Relaxed structures from a DFT study of Ge on Sn's site beside a vacancy of S in free-standing monolayer 1T-SnS2

They can include metastable forms and reference structures, such as a clean host or a free molecule. Learned potentials proposed many of the starting structures, and made any amorphous part.

A slab (GeS71Sn35, charge -2), relaxed in HSE06:
107
Lattice="21.9573 0 0 -10.9787 19.0156 0 0 0 19" pbc="T T F"
S 3.874 4.356 7.815
S 1.867 1.089 7.919
S 0.064 4.32 7.875
S 5.492 1.053 8.016
S 7.389 4.246 8.029
S 1.845 7.431 8.003
S 5.545 7.452 8.028
S -0.018 10.575 8.027
S -1.846 13.733 8.041
S -3.673 16.891 8.03
S 19.96 0.875 8.073
S 9.154 1.066 8.056
S 12.793 1.055 8.108
S 11.019 4.233 8.104
S -1.862 7.397 8.057
S 9.19 7.419 8.09
S 12.842 7.394 8.134
S -3.668 10.563 8.063
S 3.674 10.575 8.057
S 7.343 10.591 8.107
S 10.994 10.59 8.134
S 14.638 10.566 8.111
S -5.503 13.742 8.067
S 1.82 13.729 8.055
S 5.476 13.715 8.11
S -7.35 16.888 8.064
S -0.015 16.903 8.054
S 3.629 16.888 8.101
S 16.412 1.04 8.166
S 14.689 4.209 8.178
S 16.5 7.348 8.155
S 9.151 13.765 8.17
S 12.78 13.788 8.161
S 7.262 16.842 8.157
S 18.411 4.123 8.311
S 10.937 16.991 8.256
Sn 1.997 3.279 8.978
Sn 5.522 3.163 9.425
Sn -0.016 6.29 9.449
Sn 3.677 6.377 9.42
Sn 3.549 0.019 9.477
Sn 7.294 0.002 9.471
Sn 9.163 3.172 9.519
Sn 7.342 6.351 9.495
Sn -5.471 9.498 9.546
Sn -1.826 9.484 9.503
Sn 1.824 9.508 9.468
Sn 5.501 9.52 9.523
Sn -7.323 12.705 9.549
Sn -3.675 12.68 9.502
Sn -0.015 12.671 9.484
Sn 3.648 12.672 9.523
Sn 1.81 15.841 9.513
Sn -5.525 15.88 9.512
Sn -1.853 15.85 9.486
Sn -0.015 19.013 9.52
Ge 21.744 0.029 9.587
Sn 12.826 3.161 9.578
Sn -3.597 6.28 9.637
Sn 11.006 6.344 9.559
Sn 14.678 6.32 9.609
Sn 9.168 9.526 9.561
Sn 12.824 9.517 9.573
Sn 7.318 12.688 9.583
Sn 10.983 12.718 9.609
Sn 5.465 15.831 9.582
Sn 3.641 19.004 9.583
Sn 7.293 18.987 9.62
Sn 16.515 3.121 9.673
Sn -9.173 15.941 9.655
Sn 9.117 15.885 9.656
Sn -1.677 2.95 9.81
S 3.566 2.229 10.774
S 1.87 5.162 10.765
S 7.299 2.137 10.932
S 5.487 5.285 10.878
S 3.665 8.426 10.931
S 0.049 8.454 10.909
S -1.828 11.621 10.94
S 1.818 11.612 10.942
S -3.666 14.802 10.943
S -0.027 14.781 10.942
S -5.477 18.011 10.918
S -1.849 17.963 10.94
S 10.943 2.11 10.99
S 9.146 5.29 10.972
S 12.8 5.287 11.031
S 7.324 8.443 10.975
S -3.653 8.493 10.993
S 10.984 8.452 11.014
S 14.649 8.464 11.022
S -5.478 11.629 10.976
S 5.466 11.591 10.996
S 9.149 11.605 11.033
S 12.823 11.619 11.024
S -7.286 14.774 11.001
S 3.609 14.757 10.99
S 1.776 17.939 10.989
S 5.407 17.904 11.04
S 14.567 2.1 11.059
S 16.472 5.285 11.09
S -1.741 5.511 11.096
S 7.271 14.732 11.06
S 10.966 14.785 11.085
S -8.939 17.921 11.102
S 9.006 17.887 11.121
S 18.121 1.973 11.185

A slab (GeS71Sn35, charge +2), relaxed in HSE06:
107
Lattice="21.9573 0 0 -10.9787 19.0156 0 0 0 19" pbc="T T F"
S 3.761 4.267 7.938
S 18.196 4.267 7.937
S 10.979 16.896 8
S 5.454 1.049 8.108
S 9.141 1.049 8.135
S 12.816 1.049 8.135
S 16.503 1.049 8.108
S 0 4.165 8.082
S 7.346 4.224 8.085
S 10.979 4.222 8.111
S 14.611 4.224 8.084
S -1.83 7.39 8.089
S 1.831 7.39 8.09
S 5.507 7.416 8.082
S 9.157 7.398 8.1
S 12.8 7.398 8.099
S 16.45 7.416 8.081
S -3.661 10.571 8.13
S 0 10.566 8.134
S 3.661 10.571 8.131
S 7.322 10.571 8.114
S 10.978 10.557 8.101
S 14.635 10.571 8.113
S -5.495 13.743 8.142
S 5.495 13.743 8.143
S 9.148 13.726 8.093
S 12.809 13.726 8.093
S -7.34 16.911 8.121
S -3.673 16.904 8.149
S 3.673 16.904 8.149
S 7.34 16.911 8.121
S 1.645 1.019 8.207
S 20.312 1.019 8.207
S -1.832 13.739 8.154
S 1.832 13.739 8.154
S 0 16.9 8.155
Sn 2.022 3.273 9.294
Sn 19.936 3.273 9.294
Ge 10.979 18.694 9.34
Sn 5.548 3.167 9.516
Sn 16.409 3.167 9.515
Sn 7.337 6.346 9.539
Sn 14.62 6.346 9.538
Sn 0 6.366 9.532
Sn 3.692 6.387 9.509
Sn 18.265 6.387 9.509
Sn 10.979 12.654 9.544
Sn 9.129 15.799 9.541
Sn 12.828 15.799 9.54
Sn 9.164 3.167 9.566
Sn 12.793 3.167 9.566
Sn 10.979 6.338 9.561
Sn -5.499 9.522 9.566
Sn -1.831 9.525 9.574
Sn 1.831 9.525 9.574
Sn 5.499 9.522 9.567
Sn 9.151 9.504 9.561
Sn 12.806 9.504 9.561
Sn -3.658 12.682 9.598
Sn 0 12.685 9.605
Sn 3.658 12.682 9.599
Sn 7.317 12.667 9.575
Sn 14.641 12.667 9.574
Sn -5.484 15.842 9.598
Sn -1.828 15.846 9.611
Sn 1.828 15.846 9.611
Sn 5.484 15.842 9.599
Sn -7.335 19.003 9.567
Sn -3.66 19.008 9.585
Sn 0 19.01 9.594
Sn 3.66 19.008 9.585
Sn 7.335 19.003 9.567
S 3.571 2.152 10.928
S 18.386 2.152 10.927
S -1.816 5.188 10.91
S 1.816 5.188 10.911
S -9.326 18.036 10.899
S 9.326 18.036 10.899
S 7.294 2.115 11.016
S 10.979 2.115 11.032
S 14.663 2.115 11.016
S 5.46 5.266 10.956
S 9.138 5.28 11.008
S 12.819 5.28 11.008
S 16.497 5.266 10.956
S -3.652 8.428 11.008
S 0 8.421 11.013
S 3.651 8.428 11.009
S 7.314 8.441 11.008
S 10.979 8.45 11.012
S 14.643 8.441 11.007
S -5.495 11.619 11.035
S -1.83 11.611 11.046
S 1.83 11.611 11.046
S 5.495 11.619 11.036
S 9.155 11.628 11.012
S 12.803 11.628 11.012
S -7.342 14.81 11.032
S 7.342 14.811 11.033
S 10.979 14.813 10.973
S -5.539 17.976 11.037
S -1.844 17.966 11.05
S 5.539 17.976 11.037
S -3.67 14.794 11.056
S 0 14.79 11.063
S 3.67 14.795 11.056
S 1.844 17.966 11.05

A slab (GeS71Sn35, charge +1, net moment 1 μB), relaxed in HSE06:
107
Lattice="21.9573 0 0 -10.9787 19.0156 0 0 0 19" pbc="T T F"
S 3.808 4.286 7.916
S 18.15 4.285 7.911
S 0.001 4.149 8.019
S -1.839 7.387 8.035
S 1.842 7.388 8.041
S 5.48 1.039 8.136
S 9.149 1.045 8.146
S 12.809 1.043 8.145
S 16.477 1.036 8.135
S 7.357 4.22 8.092
S 10.978 4.22 8.114
S 14.6 4.218 8.086
S 5.522 7.425 8.066
S 9.16 7.407 8.097
S 12.795 7.407 8.091
S 16.435 7.424 8.055
S -3.663 10.571 8.102
S 0.002 10.563 8.099
S 3.665 10.57 8.113
S 7.329 10.589 8.122
S 10.977 10.587 8.124
S 14.626 10.589 8.111
S -5.495 13.745 8.149
S -1.83 13.734 8.141
S 1.833 13.734 8.146
S 1.768 1.03 8.186
S 20.19 1.03 8.186
S 5.495 13.744 8.159
S 9.158 13.767 8.173
S 12.797 13.767 8.167
S -7.338 16.898 8.179
S -3.666 16.896 8.159
S 0.001 16.895 8.156
S 3.668 16.894 8.162
S 7.337 16.896 8.183
S 10.977 16.979 8.237
Sn 2.051 3.238 9.218
Sn 19.907 3.238 9.215
Sn 5.557 3.158 9.534
Sn 16.401 3.157 9.529
Sn 0 6.328 9.452
Sn 7.34 6.347 9.534
Sn 14.617 6.347 9.524
Sn 3.696 6.371 9.475
Sn 18.261 6.371 9.466
Sn -1.829 9.507 9.529
Sn 1.829 9.507 9.536
Sn 16.457 9.519 9.54
Sn 9.167 3.166 9.576
Sn 12.791 3.166 9.573
Sn 10.979 6.343 9.554
Sn 5.5 9.519 9.553
Sn 9.153 9.515 9.565
Sn 12.804 9.515 9.558
Sn -7.318 12.678 9.592
Sn -3.659 12.676 9.582
Sn 0 12.674 9.583
Sn 3.659 12.677 9.592
Sn 7.318 12.678 9.603
Sn 10.978 12.679 9.607
Sn -5.487 15.846 9.619
Sn -1.828 15.84 9.607
Sn 1.829 15.84 9.61
Sn 5.487 15.847 9.626
Sn -7.343 19.011 9.61
Sn -3.658 19.005 9.6
Sn 0.001 19.006 9.602
Sn 3.659 19.005 9.6
Sn 7.346 19.011 9.611
Sn -9.133 15.833 9.663
Sn 9.132 15.834 9.669
Ge 10.98 18.793 9.671
S -1.813 5.162 10.837
S 1.811 5.161 10.841
S 3.607 2.187 10.94
S 18.348 2.189 10.938
S 5.469 5.28 10.948
S 16.487 5.282 10.94
S 7.318 2.124 11.033
S 10.979 2.118 11.041
S 14.64 2.126 11.031
S 9.144 5.29 11.007
S 12.815 5.291 11.003
S -3.645 8.412 10.967
S -0.002 8.387 10.954
S 3.643 8.412 10.978
S 7.313 8.441 11.001
S 10.981 8.449 11.009
S 14.646 8.442 10.99
S -5.479 11.597 11.024
S -1.826 11.588 11.015
S 1.823 11.588 11.021
S 5.479 11.598 11.036
S 9.147 11.609 11.042
S 12.814 11.609 11.036
S -7.301 14.772 11.079
S -3.655 14.778 11.054
S -0.001 14.774 11.052
S 3.654 14.78 11.061
S 7.302 14.772 11.087
S 10.98 14.781 11.086
S -9.16 17.958 11.086
S -5.503 17.977 11.059
S -1.832 17.958 11.056
S 1.832 17.959 11.057
S 5.504 17.979 11.062
S 9.161 17.958 11.089

A slab (GeS71Sn35), relaxed in HSE06:
107
Lattice="21.9573 0 0 -10.9787 19.0156 0 0 0 19" pbc="T T F"
S 19.955 0.943 7.79
S 3.764 4.252 8.033
S 11.017 16.807 7.955
S 16.386 1.084 8.132
S 0.075 4.351 8.064
S 9.155 13.697 8.119
S 7.298 16.874 8.116
S 9.093 1.045 8.203
S 12.768 1.05 8.182
S 7.321 4.204 8.17
S 10.975 4.215 8.188
S 14.664 4.223 8.221
S -1.851 7.404 8.193
S 1.848 7.433 8.172
S 5.504 7.409 8.157
S 9.157 7.386 8.168
S 12.824 7.382 8.196
S 16.496 7.353 8.231
S -3.654 10.565 8.188
S -0.002 10.576 8.181
S 3.675 10.578 8.184
S 7.326 10.564 8.17
S 10.995 10.557 8.168
S 14.648 10.557 8.191
S -5.481 13.74 8.203
S -1.833 13.739 8.195
S 1.83 13.735 8.182
S 5.493 13.724 8.171
S 12.821 13.783 8.218
S -7.31 16.905 8.243
S -3.679 16.896 8.219
S -0.018 16.901 8.192
S 3.637 16.903 8.164
S 5.355 1.003 8.261
S 1.502 0.956 8.356
S 18.442 4.134 8.395
Ge 10.571 18.834 8.795
Sn 1.892 3.332 9.323
Sn 18.259 0.047 9.484
Sn 9.155 15.83 9.494
Sn 14.625 0.001 9.621
Sn 5.479 3.15 9.606
Sn 9.136 3.161 9.638
Sn 12.801 3.161 9.64
Sn -0.02 6.348 9.611
Sn 7.322 6.334 9.608
Sn 10.984 6.332 9.631
Sn 3.667 6.385 9.592
Sn -5.473 9.491 9.644
Sn -1.826 9.503 9.641
Sn 1.834 9.526 9.628
Sn 5.502 9.521 9.63
Sn 9.158 9.505 9.614
Sn 12.817 9.498 9.634
Sn -7.301 12.664 9.646
Sn -3.655 12.665 9.645
Sn 0.001 12.678 9.634
Sn 3.663 12.684 9.634
Sn 7.331 12.682 9.616
Sn 10.993 12.675 9.605
Sn 1.827 15.847 9.629
Sn 5.481 15.844 9.601
Sn -0.017 19.011 9.643
Sn 16.48 3.161 9.692
Sn -3.63 6.308 9.719
Sn 14.652 6.326 9.673
Sn -5.483 15.83 9.688
Sn -1.831 15.842 9.655
Sn -9.095 15.869 9.746
Sn -3.69 18.997 9.669
Sn -7.392 18.921 9.824
Sn -1.703 3.085 10.007
S 9.474 18.207 10.69
S 3.454 2.182 10.977
S 1.836 5.224 11.008
S 5.456 5.273 11.034
S 7.373 14.843 11.032
S 10.918 14.827 11.026
S 5.542 17.938 11.016
S 7.264 2.119 11.092
S 10.943 2.109 11.09
S 14.585 2.094 11.091
S 9.129 5.281 11.074
S 12.789 5.275 11.097
S 7.324 8.446 11.066
S -3.66 8.475 11.108
S 0.033 8.463 11.073
S 3.677 8.452 11.08
S 10.97 8.45 11.075
S 14.633 8.455 11.098
S -5.481 11.603 11.093
S -1.817 11.619 11.091
S 1.844 11.629 11.085
S 5.512 11.638 11.081
S 9.158 11.629 11.058
S 12.798 11.622 11.078
S -7.285 14.723 11.135
S -3.644 14.774 11.113
S 0.011 14.787 11.091
S 3.673 14.791 11.074
S -1.826 17.958 11.104
S 1.837 17.952 11.082
S 18.112 1.94 11.153
S 16.455 5.274 11.15
S -1.786 5.451 11.21
S -9.095 17.843 11.194
S -5.449 17.947 11.167

A slab (GeS71Sn35), relaxed in HSE06:
107
Lattice="21.9573 0 0 -10.9787 19.0156 0 0 0 19" pbc="T T F"
S 3.847 4.308 7.831
S 18.111 4.308 7.831
S 0 4.131 7.896
S -1.849 7.387 7.95
S 1.849 7.387 7.95
S 1.896 1.026 8.035
S 20.06 1.026 8.034
S 7.372 4.229 8.042
S 14.585 4.229 8.042
S 5.538 7.438 8.011
S 16.419 7.438 8.011
S 0 10.556 8.026
S 5.516 1.031 8.08
S 9.16 1.049 8.09
S 12.797 1.049 8.09
S 16.441 1.031 8.08
S 10.979 4.233 8.077
S 9.167 7.425 8.072
S 12.79 7.425 8.072
S -3.67 10.566 8.051
S 3.67 10.567 8.051
S 7.342 10.606 8.098
S 10.979 10.615 8.131
S 14.615 10.606 8.098
S -5.497 13.739 8.117
S -1.832 13.722 8.08
S 1.832 13.722 8.08
S 5.497 13.739 8.117
S -3.661 16.881 8.101
S 0 16.889 8.089
S 3.661 16.881 8.101
S 9.174 13.805 8.2
S 12.783 13.805 8.2
S -7.337 16.877 8.157
S 7.337 16.877 8.157
S 10.979 17.108 8.415
Sn 2.07 3.196 9.073
Sn 19.887 3.195 9.072
Sn 0 6.291 9.335
Sn 3.696 6.354 9.394
Sn 18.261 6.354 9.394
Sn 5.561 3.148 9.47
Sn 16.396 3.148 9.47
Sn 9.167 3.168 9.531
Sn 12.79 3.168 9.531
Sn 7.34 6.35 9.49
Sn 14.617 6.35 9.49
Sn 10.979 6.351 9.529
Sn -1.827 9.49 9.457
Sn 1.827 9.49 9.457
Sn 5.501 9.52 9.504
Sn 16.457 9.52 9.504
Sn -3.66 12.673 9.533
Sn 0 12.664 9.514
Sn 3.66 12.673 9.534
Sn -1.829 15.836 9.54
Sn 1.829 15.836 9.54
Sn -3.653 19.003 9.538
Sn 0 19.005 9.54
Sn 3.653 19.003 9.538
Sn 9.155 9.531 9.552
Sn 12.802 9.531 9.552
Sn -7.322 12.697 9.584
Sn 7.322 12.697 9.585
Sn 10.979 12.712 9.637
Sn -5.492 15.854 9.582
Sn 5.492 15.854 9.583
Sn -7.356 19.011 9.56
Sn 7.356 19.011 9.56
Sn -9.145 15.888 9.715
Sn 9.145 15.888 9.716
Ge 10.979 18.986 9.954
S -1.808 5.124 10.716
S 1.808 5.124 10.717
S 3.622 2.208 10.865
S 18.336 2.208 10.865
S 5.471 5.281 10.885
S 16.486 5.281 10.885
S -3.633 8.394 10.904
S 0 8.355 10.861
S 3.633 8.394 10.904
S -1.818 11.571 10.949
S 1.818 11.571 10.949
S 7.33 2.132 10.98
S 10.979 2.117 10.992
S 14.627 2.132 10.98
S 9.144 5.293 10.968
S 12.813 5.293 10.968
S 7.306 8.441 10.964
S 14.652 8.441 10.964
S 10.979 8.45 10.994
S -5.463 11.586 10.991
S 5.463 11.586 10.992
S 9.135 11.607 11.041
S 12.822 11.607 11.041
S -3.64 14.774 11.001
S 0 14.765 10.981
S 3.639 14.774 11.002
S -5.467 17.988 11.002
S -1.821 17.954 10.992
S 1.821 17.954 10.992
S 5.467 17.989 11.003
S -7.268 14.756 11.071
S 7.268 14.757 11.071
S 10.979 14.78 11.14
S -9.004 17.923 11.169
S 9.004 17.923 11.169

A slab (GeS71Sn35, charge -1, net moment 1 μB), relaxed in HSE06:
107
Lattice="21.9573 0 0 -10.9787 19.0156 0 0 0 19" pbc="T T F"
S 20.123 0.918 7.641
S 16.427 1.07 7.939
S 11.039 16.713 7.888
S 18.268 4.282 7.972
S 0.058 4.463 7.995
S 7.339 16.854 7.982
S 12.77 1.053 8.081
S 10.912 4.21 8.148
S 14.603 4.234 8.055
S 12.775 7.383 8.126
S 16.454 7.416 8.085
S -1.825 7.474 8.1
S 10.968 10.531 8.144
S -3.663 10.598 8.12
S 0.03 10.604 8.132
S 14.626 10.565 8.14
S 1.851 13.749 8.124
S 5.508 13.72 8.107
S 9.155 13.652 8.07
S -1.821 13.755 8.141
S -0.006 16.91 8.129
S 3.661 16.901 8.059
S 9.076 1.044 8.192
S 1.885 7.443 8.2
S 9.094 7.355 8.192
S 7.302 10.524 8.164
S 3.679 10.579 8.168
S -5.481 13.74 8.174
S 12.826 13.75 8.192
S -3.671 16.908 8.2
S 1.633 0.845 8.323
S 5.346 1.018 8.349
S 7.201 4.179 8.287
S 5.437 7.333 8.266
S -7.294 16.888 8.264
S 3.465 4.103 8.514
Ge 10.736 18.771 8.711
Sn 18.339 0.044 9.287
Sn -1.753 3.295 9.295
Sn 16.492 3.175 9.437
Sn 9.185 15.812 9.413
Sn 14.661 0.011 9.476
Sn 12.795 3.161 9.533
Sn 14.638 6.327 9.533
Sn -3.639 6.369 9.509
Sn 5.513 15.861 9.499
Sn 10.966 0.002 9.58
Sn 9.096 3.148 9.646
Sn 10.953 6.315 9.599
Sn 0.011 6.376 9.582
Sn -5.483 9.503 9.567
Sn -1.827 9.536 9.561
Sn 1.836 9.528 9.627
Sn 5.477 9.499 9.647
Sn 9.134 9.477 9.613
Sn 12.803 9.483 9.59
Sn -7.3 12.651 9.618
Sn -3.651 12.679 9.593
Sn 0.011 12.693 9.578
Sn 3.675 12.691 9.587
Sn 7.33 12.669 9.57
Sn 10.992 12.65 9.578
Sn -1.825 15.854 9.606
Sn 1.845 15.861 9.555
Sn 7.268 6.297 9.702
Sn -9.071 15.835 9.732
Sn -5.477 15.828 9.677
Sn -3.713 18.998 9.692
Sn 5.374 3.112 9.834
Sn 3.601 6.318 9.774
Sn -7.419 18.932 9.887
Sn 1.574 3.14 10.129
S 9.499 18.198 10.558
S 18.32 2.054 10.796
S 14.682 2.111 10.92
S 16.485 5.257 10.933
S 7.387 14.873 10.949
S 5.609 18.002 10.864
S 11.006 2.103 11.03
S -1.862 5.308 10.965
S 12.822 5.26 11.001
S -3.676 8.448 11.003
S 10.978 8.431 11.049
S 14.637 8.421 11.011
S -0.041 8.515 11.034
S -5.474 11.579 11.046
S -1.824 11.638 11.03
S 9.151 11.623 11.031
S 12.796 11.588 11.047
S 1.842 11.668 11.047
S 0.034 14.805 11.028
S 3.705 14.832 10.995
S 10.914 14.792 10.984
S 1.892 17.978 10.981
S 9.159 5.266 11.096
S 3.675 8.539 11.125
S 7.324 8.46 11.1
S 5.521 11.679 11.052
S -7.279 14.675 11.126
S -3.622 14.756 11.075
S -1.787 17.947 11.07
S 7.344 2.083 11.158
S 5.474 5.292 11.22
S -9.112 17.765 11.223
S -5.428 17.871 11.183
S 1.753 5.585 11.274
S 3.727 1.959 11.359

A slab (GeS71Sn35, charge -1, net moment 1 μB), relaxed in HSE06:
107
Lattice="21.9573 0 0 -10.9787 19.0156 0 0 0 19" pbc="T T F"
S 3.849 4.306 7.838
S 18.11 4.305 7.838
S 0.002 4.111 7.879
S 1.899 1.024 8.017
S 20.061 1.022 8.016
S -1.869 7.393 7.951
S 1.87 7.391 7.95
S 5.533 7.436 8.023
S 16.425 7.435 8.023
S -0.002 10.558 8.03
S 5.53 1.032 8.085
S 16.428 1.033 8.082
S 9.155 1.052 8.107
S 12.802 1.051 8.105
S 7.379 4.217 8.057
S 10.978 4.233 8.099
S 14.582 4.218 8.056
S 9.179 7.421 8.09
S 12.78 7.423 8.091
S -3.673 10.557 8.058
S 3.674 10.556 8.056
S 7.343 10.601 8.108
S 10.98 10.602 8.142
S 14.613 10.602 8.11
S -5.505 13.74 8.122
S -1.825 13.725 8.085
S 1.823 13.725 8.083
S 5.505 13.738 8.118
S -3.661 16.882 8.109
S 0 16.883 8.099
S 3.659 16.882 8.105
S 9.17 13.801 8.199
S 12.788 13.801 8.201
S -7.335 16.873 8.157
S 7.337 16.872 8.153
S 10.979 17.103 8.399
Sn 2.063 3.196 9.071
Sn 19.897 3.194 9.072
Sn 0 6.287 9.342
Sn 3.692 6.353 9.404
Sn 18.266 6.353 9.405
Sn 5.559 3.149 9.48
Sn 16.4 3.148 9.478
Sn 7.338 6.348 9.51
Sn 14.62 6.348 9.51
Sn -1.827 9.485 9.463
Sn 1.826 9.485 9.463
Sn 5.5 9.517 9.516
Sn 16.457 9.517 9.518
Sn -3.66 12.669 9.541
Sn 0 12.66 9.52
Sn 3.659 12.668 9.538
Sn -1.829 15.834 9.55
Sn 1.829 15.834 9.547
Sn 3.654 19.003 9.547
Sn 3.62 -0.001 9.555
Sn 18.337 -0.001 9.551
Sn 9.167 3.167 9.552
Sn 12.792 3.168 9.551
Sn 10.979 6.349 9.553
Sn 9.155 9.527 9.568
Sn 12.803 9.527 9.569
Sn -7.322 12.696 9.591
Sn 7.321 12.695 9.588
Sn 10.979 12.709 9.641
Sn -5.493 15.854 9.588
Sn 5.492 15.853 9.583
Sn -3.654 19.003 9.551
Sn 0 19.004 9.556
Sn -9.147 15.891 9.712
Sn 9.146 15.889 9.71
Ge 10.977 18.991 9.923
S -1.828 5.126 10.73
S 1.828 5.123 10.729
S 3.611 2.209 10.868
S 18.344 2.208 10.867
S 5.457 5.278 10.901
S 16.5 5.276 10.9
S -3.635 8.395 10.915
S -0.002 8.372 10.872
S 3.636 8.395 10.915
S 7.326 2.128 10.996
S 10.979 2.122 11.014
S 14.633 2.128 10.994
S 9.152 5.29 10.993
S 12.806 5.291 10.993
S 7.304 8.454 10.984
S 10.979 8.452 11.015
S 14.651 8.453 10.985
S -5.474 11.589 11.003
S -1.809 11.568 10.958
S 1.809 11.569 10.957
S 5.473 11.588 11
S -3.644 14.78 11.01
S 0.001 14.763 10.99
S 3.642 14.78 11.007
S -1.83 17.95 11.007
S 1.831 17.948 11.004
S -5.466 17.984 11.009
S 5.465 17.984 11.005
S 9.129 11.611 11.05
S 12.827 11.61 11.052
S -7.275 14.76 11.074
S 7.274 14.759 11.071
S 10.977 14.789 11.14
S -9.016 17.928 11.162
S 9.014 17.926 11.16

A slab (GeS71Sn35, charge -2), relaxed in HSE06:
107
Lattice="21.9573 0 0 -10.9787 19.0156 0 0 0 19" pbc="T T F"
S 20.041 0.804 7.609
S 11.042 16.696 7.932
S 16.4 1.074 7.985
S 7.313 16.843 8.027
S 12.759 1.052 8.088
S 14.638 4.231 8.123
S 0.112 4.509 8.111
S -3.663 10.592 8.145
S 1.841 13.745 8.125
S 5.504 13.717 8.127
S 9.152 13.66 8.101
S -1.833 13.754 8.137
S -0.023 16.91 8.119
S 3.639 16.9 8.065
S 9.066 1.05 8.182
S 10.928 4.218 8.162
S 18.355 4.222 8.177
S 9.108 7.364 8.211
S 12.797 7.379 8.163
S 16.484 7.384 8.162
S -1.826 7.465 8.171
S 1.895 7.479 8.249
S 7.31 10.537 8.188
S 10.976 10.536 8.167
S 0.023 10.604 8.156
S 3.686 10.594 8.19
S 14.636 10.555 8.166
S -5.491 13.744 8.179
S 12.825 13.749 8.211
S -3.686 16.911 8.19
S 7.215 4.194 8.297
S 5.453 7.356 8.289
S -7.313 16.908 8.281
S 1.583 0.855 8.362
S 5.335 1.029 8.351
S 3.525 4.153 8.509
Ge 10.676 18.775 8.708
Sn 18.311 0.06 9.338
Sn 14.651 0.012 9.501
Sn 9.167 15.825 9.455
Sn 1.832 15.863 9.546
Sn 5.495 15.857 9.519
Sn 10.955 0.006 9.572
Sn -1.617 3.179 9.621
Sn 9.098 3.153 9.646
Sn 12.799 3.158 9.557
Sn 16.516 3.159 9.55
Sn -3.603 6.32 9.62
Sn 10.967 6.319 9.621
Sn 14.66 6.316 9.597
Sn -5.472 9.488 9.604
Sn -1.828 9.53 9.603
Sn 9.144 9.484 9.634
Sn 12.813 9.482 9.615
Sn -7.303 12.654 9.631
Sn -3.658 12.679 9.598
Sn 0.002 12.694 9.579
Sn 3.671 12.696 9.6
Sn 7.332 12.679 9.601
Sn 10.994 12.659 9.6
Sn -1.84 15.858 9.594
Sn 7.277 6.306 9.72
Sn 0.02 6.391 9.662
Sn 1.844 9.542 9.661
Sn 5.488 9.514 9.672
Sn -5.49 15.838 9.678
Sn -3.727 19.008 9.682
Sn 3.613 6.345 9.803
Sn -9.088 15.856 9.751
Sn 5.376 3.12 9.855
Sn -7.435 18.958 9.914
Sn 1.581 3.214 10.08
S 9.491 18.19 10.588
S 5.562 17.955 10.893
S 18.115 1.919 10.984
S 10.981 2.1 11.033
S 14.613 2.099 10.965
S 12.81 5.262 11.037
S 16.469 5.261 11.039
S -1.829 11.655 11.044
S 0.019 14.81 11.02
S 3.678 14.821 11.005
S 10.913 14.792 11.013
S 7.378 14.861 10.986
S 1.861 17.968 10.983
S 9.167 5.271 11.109
S -1.824 5.403 11.125
S 10.984 8.437 11.072
S 14.635 8.432 11.053
S -3.677 8.469 11.059
S 7.341 8.469 11.121
S -0.024 8.553 11.084
S -5.477 11.592 11.06
S 9.159 11.625 11.055
S 12.799 11.593 11.067
S 1.839 11.685 11.063
S 5.524 11.69 11.076
S -7.283 14.682 11.132
S -3.629 14.761 11.07
S -1.801 17.95 11.057
S 7.353 2.089 11.155
S 5.497 5.309 11.242
S 3.702 8.566 11.16
S -5.424 17.872 11.181
S 1.801 5.631 11.333
S -9.094 17.766 11.269
S 3.784 1.947 11.392

A slab (GeS71Sn35, charge +2), relaxed in rev-vdW-DF2:
107
Lattice="22.0974 0 0 -11.0487 19.1369 0 0 0 19" pbc="T T F"
S 3.773 4.285 7.923
S 18.327 4.288 7.903
S 7.385 4.247 8.049
S 14.708 4.249 8.028
S 12.882 7.446 8.047
S 5.537 7.459 8.048
S 16.56 7.464 8.036
S 11.052 17.01 7.979
S 12.896 1.05 8.085
S 5.487 1.052 8.083
S 9.195 1.051 8.097
S 16.609 1.05 8.06
S 0.004 4.199 8.051
S 11.044 4.246 8.059
S -1.838 7.439 8.056
S 1.841 7.436 8.062
S 9.211 7.444 8.053
S -3.682 10.639 8.096
S 0.001 10.633 8.102
S 3.682 10.636 8.097
S 7.366 10.637 8.074
S 11.048 10.625 8.057
S 14.73 10.641 8.073
S -5.529 13.831 8.112
S -1.844 13.825 8.121
S 1.842 13.823 8.118
S 5.529 13.828 8.104
S 9.207 13.814 8.055
S 12.893 13.816 8.06
S -7.384 17.017 8.094
S -3.697 17.01 8.118
S -0.002 17.004 8.117
S 3.695 17.007 8.106
S 7.388 17.015 8.081
S 1.663 1.022 8.176
S 20.436 1.021 8.161
Sn 2.023 3.288 9.32
Sn 20.074 3.287 9.303
Ge 11.049 18.822 9.351
Sn 5.58 3.186 9.524
Sn 12.876 3.186 9.543
Sn 16.516 3.187 9.497
Sn -0.001 6.409 9.542
Sn 3.715 6.424 9.517
Sn 7.383 6.384 9.534
Sn 11.049 6.377 9.542
Sn 14.714 6.385 9.518
Sn 18.382 6.425 9.502
Sn 12.888 9.563 9.548
Sn 11.049 12.733 9.539
Sn 9.19 15.899 9.538
Sn 12.91 15.899 9.548
Sn 9.221 3.186 9.558
Sn -1.843 9.585 9.577
Sn 1.843 9.585 9.579
Sn 5.534 9.58 9.565
Sn 9.21 9.563 9.55
Sn 16.563 9.58 9.561
Sn 7.364 12.747 9.57
Sn 14.734 12.747 9.576
Sn -3.682 12.761 9.602
Sn 0 12.765 9.607
Sn 3.682 12.762 9.597
Sn -5.518 15.941 9.605
Sn -1.839 15.945 9.613
Sn 1.84 15.945 9.607
Sn 5.519 15.942 9.592
Sn -7.38 19.12 9.58
Sn -3.684 19.127 9.591
Sn 0 19.13 9.588
Sn 3.684 19.128 9.573
Sn 7.38 19.122 9.559
S -1.83 5.222 10.95
S -9.383 18.15 10.944
S 9.38 18.155 10.936
S 14.757 2.131 11.032
S 3.595 2.161 10.979
S 18.498 2.162 10.958
S 1.824 5.225 10.961
S 5.499 5.3 10.997
S 9.201 5.313 11.032
S 12.901 5.311 11.021
S 16.597 5.297 10.976
S -3.677 8.477 11.041
S 3.676 8.481 11.048
S 7.364 8.493 11.037
S 11.05 8.499 11.033
S 14.735 8.489 11.029
S 9.214 11.697 11.04
S 12.883 11.695 11.041
S 11.046 14.901 11.01
S 7.344 2.13 11.053
S 11.053 2.13 11.054
S -0.001 8.478 11.055
S -5.531 11.688 11.071
S -1.842 11.684 11.084
S 1.843 11.685 11.083
S 5.532 11.692 11.068
S -7.39 14.901 11.074
S -3.692 14.887 11.095
S 0.002 14.885 11.097
S 3.694 14.889 11.087
S 7.39 14.905 11.064
S -5.57 18.087 11.081
S -1.851 18.08 11.085
S 1.857 18.081 11.077
S 5.571 18.09 11.064
